Relaxed structures from a DFT study of the reaction Si2H6(g) → Si2H5* + H* (dissociative adsorption) at the two atoms of one dimer (bare Si and bare Si) on clean Si0.5Ge0.5(001)-2×1, strained to the lattice of Si (−2.0%)

They can include metastable forms and reference structures, such as a clean host or a free molecule. Learned potentials proposed many of the starting structures, and made any amorphous part.

A slab (Ge55H38Si59), relaxed in r2SCAN+rVV10 with the first 64 atoms held:
152
Lattice="15.3748 0 0 0 15.3748 0 0 0 27.5" pbc="T T F"
H 1.922 0.803 6.033
H 5.766 0.766 6
H 9.609 0.803 6.033
H 13.453 0.766 6
H 1.922 3.04 6.033
H 9.609 3.04 6.033
H 5.766 3.078 6
H 13.453 3.078 6
H 1.922 4.647 6.033
H 5.766 4.647 6.033
H 9.609 4.61 6
H 13.453 4.61 6
H 1.922 6.884 6.033
H 5.766 6.884 6.033
H 9.609 6.921 6
H 13.453 6.921 6
H 1.922 8.453 6
H 5.766 8.453 6
H 9.609 8.453 6
H 13.453 8.491 6.033
H 13.453 10.728 6.033
H 1.922 10.765 6
H 5.766 10.765 6
H 9.609 10.765 6
H 1.922 12.335 6.033
H 5.766 12.335 6.033
H 9.609 12.297 6
H 13.453 12.335 6.033
H 1.922 14.571 6.033
H 5.766 14.571 6.033
H 9.609 14.609 6
H 13.453 14.571 6.033
Si 1.922 1.922 7.018
Ge 5.766 1.922 7.018
Si 9.609 1.922 7.018
Ge 13.453 1.922 7.018
Si 1.922 5.766 7.018
Si 5.766 5.766 7.018
Ge 9.609 5.766 7.018
Ge 13.453 5.766 7.018
Ge 1.922 9.609 7.018
Ge 5.766 9.609 7.018
Ge 9.609 9.609 7.018
Si 13.453 9.609 7.018
Si 1.922 13.453 7.018
Si 5.766 13.453 7.018
Ge 9.609 13.453 7.018
Si 13.453 13.453 7.018
Si 0 1.922 8.424
Ge 3.844 1.922 8.424
Si 7.687 1.922 8.424
Ge 11.531 1.922 8.424
Ge 0 5.766 8.424
Si 3.844 5.766 8.424
Ge 7.687 5.766 8.424
Ge 11.531 5.766 8.424
Ge 0 9.609 8.424
Si 3.844 9.609 8.424
Si 7.687 9.609 8.424
Si 11.531 9.609 8.424
Ge 0 13.453 8.424
Ge 3.844 13.453 8.424
Si 7.687 13.453 8.424
Si 11.531 13.453 8.424
Si 7.669 0.001 9.791
Si 15.318 0.028 9.814
Ge 7.676 3.819 9.835
Si 11.612 3.845 9.819
Ge 15.33 3.816 9.842
Si 3.897 3.869 9.79
Ge 3.828 7.687 9.822
Ge 11.53 7.722 9.843
Si 15.342 7.685 9.825
Ge 3.885 11.502 9.838
Si 7.699 11.528 9.77
Si 11.561 11.532 9.777
Si 15.369 11.533 9.817
Ge 3.832 -0.001 9.872
Ge 7.655 7.713 9.854
Ge 11.549 15.339 9.854
Si 1.848 0.03 11.148
Ge 1.976 3.817 11.14
Ge 9.681 3.815 11.149
Si 1.866 7.715 11.146
Si 1.911 11.513 11.121
Si 9.623 11.538 11.078
Si 9.568 15.353 11.147
Si 9.593 7.741 11.187
Ge 5.749 3.845 11.322
Si 13.444 3.823 11.307
Ge 13.464 7.71 11.316
Ge 5.844 11.515 11.302
Ge 13.47 11.543 11.273
Ge 5.786 15.367 11.316
Si 13.462 15.373 11.296
Ge 5.726 7.692 11.354
Si 1.915 1.903 12.52
Si 9.613 1.874 12.491
Ge 1.908 5.783 12.541
Ge 9.629 5.798 12.53
Si 1.905 9.629 12.47
Si 9.605 9.672 12.478
Si 9.591 13.422 12.455
Ge 1.907 13.45 12.498
Si 13.421 1.91 12.677
Si 13.482 9.633 12.738
Si 13.491 13.477 12.708
Ge 5.721 1.919 12.813
Ge 13.461 5.743 12.775
Ge 5.756 5.758 12.839
Ge 5.769 9.616 12.84
Ge 5.793 13.433 12.81
Ge 0.02 1.846 14.026
Si 0.095 9.543 14
Si 3.675 9.698 14.037
Ge 11.462 9.708 14.031
Ge 11.466 13.301 13.988
Ge 7.823 1.79 14.057
Si 3.677 1.992 14.074
Ge 11.459 2.064 14.054
Si 0.067 5.918 14.11
Ge 7.815 5.906 14.146
Si 7.839 9.534 14.075
Si 3.748 13.273 14.082
Si 7.841 13.534 14.064
Si 0.044 13.564 14.071
Ge 3.742 5.636 14.229
Ge 11.471 5.626 14.198
Si 0.875 3.883 14.841
Si 2.785 7.7 14.825
Si 10.54 7.689 14.826
Si 8.727 11.536 14.824
Si 0.946 11.559 14.779
Ge 2.855 15.304 14.889
Ge 10.555 15.353 14.853
Ge 8.702 3.83 15.094
H 5.861 3.849 15.542
Si 0.556 7.764 15.518
Si 8.339 7.777 15.595
Si 8.269 15.319 15.579
Ge 3.129 3.733 15.729
Si 11.076 3.789 15.733
Ge 3.217 11.482 15.662
Ge 11.009 11.526 15.702
Ge 0.468 15.367 15.692
H 7.835 3.65 16.837
H 5.035 0.805 16.93
Si 6.279 3.705 16.949
H 6.028 4.958 17.703
Si 5.529 1.735 17.981
H 6.626 1.094 18.743
H 4.419 2.089 18.9

A slab (Ge55H38Si59), relaxed in r2SCAN+rVV10 with the first 64 atoms held:
152
Lattice="15.3748 0 0 0 15.3748 0 0 0 27.5" pbc="T T F"
H 1.922 0.803 6.033
H 5.766 0.766 6
H 9.609 0.803 6.033
H 13.453 0.766 6
H 1.922 3.04 6.033
H 9.609 3.04 6.033
H 5.766 3.078 6
H 13.453 3.078 6
H 1.922 4.647 6.033
H 5.766 4.647 6.033
H 9.609 4.61 6
H 13.453 4.61 6
H 1.922 6.884 6.033
H 5.766 6.884 6.033
H 9.609 6.921 6
H 13.453 6.921 6
H 1.922 8.453 6
H 5.766 8.453 6
H 9.609 8.453 6
H 13.453 8.491 6.033
H 13.453 10.728 6.033
H 1.922 10.765 6
H 5.766 10.765 6
H 9.609 10.765 6
H 1.922 12.335 6.033
H 5.766 12.335 6.033
H 9.609 12.297 6
H 13.453 12.335 6.033
H 1.922 14.571 6.033
H 5.766 14.571 6.033
H 9.609 14.609 6
H 13.453 14.571 6.033
Si 1.922 1.922 7.018
Ge 5.766 1.922 7.018
Si 9.609 1.922 7.018
Ge 13.453 1.922 7.018
Si 1.922 5.766 7.018
Si 5.766 5.766 7.018
Ge 9.609 5.766 7.018
Ge 13.453 5.766 7.018
Ge 1.922 9.609 7.018
Ge 5.766 9.609 7.018
Ge 9.609 9.609 7.018
Si 13.453 9.609 7.018
Si 1.922 13.453 7.018
Si 5.766 13.453 7.018
Ge 9.609 13.453 7.018
Si 13.453 13.453 7.018
Si 0 1.922 8.424
Ge 3.844 1.922 8.424
Si 7.687 1.922 8.424
Ge 11.531 1.922 8.424
Ge 0 5.766 8.424
Si 3.844 5.766 8.424
Ge 7.687 5.766 8.424
Ge 11.531 5.766 8.424
Ge 0 9.609 8.424
Si 3.844 9.609 8.424
Si 7.687 9.609 8.424
Si 11.531 9.609 8.424
Ge 0 13.453 8.424
Ge 3.844 13.453 8.424
Si 7.687 13.453 8.424
Si 11.531 13.453 8.424
Si 7.668 0.001 9.791
Si 15.318 0.028 9.814
Ge 7.679 3.819 9.836
Si 11.611 3.845 9.823
Ge 15.334 3.814 9.842
Si 3.899 3.868 9.79
Ge 3.827 7.688 9.819
Ge 11.528 7.721 9.846
Si 15.34 7.686 9.822
Ge 3.885 11.501 9.838
Si 7.698 11.528 9.769
Si 11.561 11.532 9.777
Si 15.369 11.533 9.815
Ge 3.832 -0.001 9.872
Ge 7.655 7.713 9.851
Ge 11.548 15.341 9.858
Si 1.849 0.029 11.148
Ge 1.98 3.811 11.141
Si 1.865 7.719 11.139
Si 1.91 11.511 11.118
Si 9.623 11.538 11.077
Ge 9.68 3.814 11.156
Si 9.589 7.738 11.189
Si 9.563 15.357 11.151
Si 13.464 0 11.298
Ge 5.753 3.844 11.321
Si 13.447 3.822 11.306
Ge 5.726 7.696 11.349
Ge 13.466 7.71 11.315
Ge 5.845 11.516 11.302
Ge 13.47 11.543 11.272
Ge 5.787 15.367 11.316
Si 1.922 1.896 12.528
Si 9.603 1.875 12.505
Ge 1.905 5.787 12.523
Ge 9.62 5.795 12.542
Si 1.907 9.629 12.468
Si 9.605 9.671 12.477
Ge 1.906 13.448 12.493
Si 9.59 13.422 12.454
Si 13.429 1.913 12.682
Si 13.486 9.634 12.737
Si 13.492 13.477 12.707
Ge 5.721 1.918 12.814
Ge 13.471 5.741 12.774
Ge 5.756 5.763 12.83
Ge 5.77 9.616 12.838
Ge 5.792 13.434 12.81
Ge 0.029 1.853 14.035
Si 0.097 9.542 14.001
Si 3.677 9.699 14.036
Ge 11.466 9.708 14.026
Ge 11.465 13.302 13.985
Ge 7.807 1.782 14.085
Si 3.689 1.994 14.086
Ge 11.463 2.062 14.052
Si 0.081 5.91 14.106
Si 7.84 9.535 14.075
Si 3.745 13.275 14.077
Si 7.841 13.535 14.064
Si 0.045 13.563 14.067
Ge 3.74 5.638 14.202
Ge 11.481 5.627 14.191
Ge 7.795 5.911 14.168
Si 0.925 3.885 14.833
Si 2.788 7.697 14.818
Si 10.552 7.687 14.821
Si 8.727 11.536 14.822
Si 0.948 11.558 14.778
Ge 2.856 15.307 14.885
Ge 10.552 15.354 14.855
Ge 8.691 3.832 15.078
Si 0.56 7.758 15.513
Si 8.353 7.783 15.598
Si 8.269 15.309 15.594
Ge 3.177 3.751 15.73
Si 11.063 3.794 15.712
Ge 3.221 11.485 15.659
Ge 11.009 11.525 15.699
Ge 0.472 15.364 15.688
H 5.38 6.278 16.746
H 5.978 2.585 16.831
H 8.031 3.842 16.915
Si 6.725 3.55 17.671
Si 5.676 5.609 18.036
H 4.417 5.376 18.787
H 6.59 6.454 18.842
H 7.181 2.895 18.922

A slab (Ge55H38Si59), relaxed in r2SCAN+rVV10 with the first 64 atoms held:
152
Lattice="15.3748 0 0 0 15.3748 0 0 0 27.5" pbc="T T F"
H 1.922 0.803 6.033
H 5.766 0.766 6
H 9.609 0.803 6.033
H 13.453 0.766 6
H 1.922 3.04 6.033
H 9.609 3.04 6.033
H 5.766 3.078 6
H 13.453 3.078 6
H 1.922 4.647 6.033
H 5.766 4.647 6.033
H 9.609 4.61 6
H 13.453 4.61 6
H 1.922 6.884 6.033
H 5.766 6.884 6.033
H 9.609 6.921 6
H 13.453 6.921 6
H 1.922 8.453 6
H 5.766 8.453 6
H 9.609 8.453 6
H 13.453 8.491 6.033
H 13.453 10.728 6.033
H 1.922 10.765 6
H 5.766 10.765 6
H 9.609 10.765 6
H 1.922 12.335 6.033
H 5.766 12.335 6.033
H 9.609 12.297 6
H 13.453 12.335 6.033
H 1.922 14.571 6.033
H 5.766 14.571 6.033
H 9.609 14.609 6
H 13.453 14.571 6.033
Si 1.922 1.922 7.018
Ge 5.766 1.922 7.018
Si 9.609 1.922 7.018
Ge 13.453 1.922 7.018
Si 1.922 5.766 7.018
Si 5.766 5.766 7.018
Ge 9.609 5.766 7.018
Ge 13.453 5.766 7.018
Ge 1.922 9.609 7.018
Ge 5.766 9.609 7.018
Ge 9.609 9.609 7.018
Si 13.453 9.609 7.018
Si 1.922 13.453 7.018
Si 5.766 13.453 7.018
Ge 9.609 13.453 7.018
Si 13.453 13.453 7.018
Si 0 1.922 8.424
Ge 3.844 1.922 8.424
Si 7.687 1.922 8.424
Ge 11.531 1.922 8.424
Ge 0 5.766 8.424
Si 3.844 5.766 8.424
Ge 7.687 5.766 8.424
Ge 11.531 5.766 8.424
Ge 0 9.609 8.424
Si 3.844 9.609 8.424
Si 7.687 9.609 8.424
Si 11.531 9.609 8.424
Ge 0 13.453 8.424
Ge 3.844 13.453 8.424
Si 7.687 13.453 8.424
Si 11.531 13.453 8.424
Si 7.667 0 9.79
Si 15.317 0.029 9.815
Ge 7.676 3.816 9.833
Si 11.607 3.845 9.828
Ge 15.332 3.815 9.846
Si 3.9 3.869 9.791
Ge 3.829 7.688 9.815
Ge 7.652 7.715 9.845
Ge 11.529 7.719 9.845
Si 15.342 7.686 9.823
Ge 3.887 11.502 9.837
Si 7.7 11.529 9.77
Si 11.561 11.531 9.777
Si 15.369 11.532 9.815
Ge 3.831 -0.001 9.871
Ge 11.547 15.343 9.86
Si 1.847 0.028 11.148
Ge 1.982 3.813 11.145
Si 1.869 7.716 11.135
Si 1.912 11.511 11.116
Si 9.624 11.528 11.08
Ge 9.67 3.8 11.16
Si 9.584 7.727 11.178
Si 9.56 15.351 11.153
Si 13.464 0.005 11.302
Ge 5.755 3.846 11.322
Si 13.444 3.829 11.313
Ge 5.726 7.699 11.343
Ge 13.469 7.709 11.316
Ge 5.846 11.518 11.3
Ge 13.47 11.545 11.272
Ge 5.785 15.366 11.314
Si 1.923 1.895 12.529
Si 9.6 1.866 12.519
Ge 1.92 5.791 12.531
Ge 9.626 5.783 12.529
Si 1.915 9.625 12.462
Si 9.606 9.655 12.47
Ge 1.906 13.445 12.491
Si 9.593 13.414 12.454
Si 13.436 1.919 12.691
Si 13.487 9.633 12.736
Si 13.494 13.479 12.707
Ge 5.724 1.917 12.811
Ge 13.48 5.747 12.786
Ge 5.775 5.77 12.824
Ge 5.78 9.619 12.833
Ge 5.792 13.436 12.808
Ge 0.037 1.857 14.045
Si 0.106 9.537 13.986
Si 3.687 9.71 14.029
Ge 11.454 9.712 14.004
Ge 11.469 13.316 13.986
Ge 7.793 1.787 14.111
Si 3.692 1.999 14.084
Ge 11.468 2.065 14.064
Si 0.095 5.901 14.114
Si 7.848 9.526 14.071
Si 3.743 13.28 14.075
Si 7.842 13.54 14.06
Si 0.047 13.56 14.066
Ge 3.766 5.639 14.209
Ge 11.454 5.677 14.155
Ge 7.799 5.955 14.181
Si 0.955 3.881 14.847
Si 2.819 7.703 14.811
Si 8.722 11.537 14.803
Si 0.945 11.553 14.777
Ge 2.856 15.313 14.884
Ge 10.552 15.361 14.869
Ge 8.719 3.861 14.976
Si 10.604 7.728 14.99
Si 0.587 7.763 15.5
Si 8.267 15.301 15.606
Ge 3.214 3.75 15.745
Si 11.024 3.835 15.661
Si 8.31 7.811 15.662
Ge 3.218 11.487 15.659
Ge 10.999 11.523 15.673
Ge 0.474 15.36 15.689
H 11.302 8.007 16.645
H 14.037 10.288 16.657
H 13.203 6.545 16.889
Si 12.489 7.645 17.574
Si 13.699 9.618 17.938
H 14.934 9.265 18.68
H 11.804 7.14 18.79
H 12.854 10.513 18.767
